Relaxed point defects in SiV2O4 (Fd-3m)

Each is one defect in a periodic cell, named by the atoms that it adds and removes. Nearby atoms may have rearranged, and its site needn't be the most stable one. Unless it was free, the lattice is the bulk crystal's, which may come from another functional.

One interstitial H atom (HO16Si4V8, net moment 1 μB), relaxed in r2SCAN+U with the lattice free:
29
Lattice="-0.0206 4.1371 4.1306 -0.0206 4.1371 -4.1306 -8.3062 0.0415 0" pbc="T T T"
O -6.252 4.222 -4.06
Si -7.194 5.183 -3.101
O -8.164 4.251 -2.171
V -2.082 4.217 -2.073
V -4.139 6.214 -2.066
O -6.12 2.182 -2.005
O -4.228 4.092 -2.005
Si -5.174 3.137 -1.048
H -1.021 3.116 -0.849
V -2.043 2.093 -0.052
O -4.191 2.201 -0.099
O -6.157 4.073 -0.099
V -8.305 4.181 -0.052
O -0.093 6.278 -0.111
V -4.117 0.064 -0.042
V -6.231 6.21 -0.042
O -8.118 1.969 0.09
O -2.23 4.305 0.09
O -4.117 6.189 0.07
Si -3.175 5.228 1.03
O -6.235 2.027 1.972
O -4.113 4.247 1.972
O -2.205 6.16 1.96
O -1.981 2.198 2.097
O -0.062 4.035 2.097
V -6.23 4.197 2.065
V -8.287 6.194 2.057
Si -1.021 3.116 3.077
O -1.969 4.091 4.019
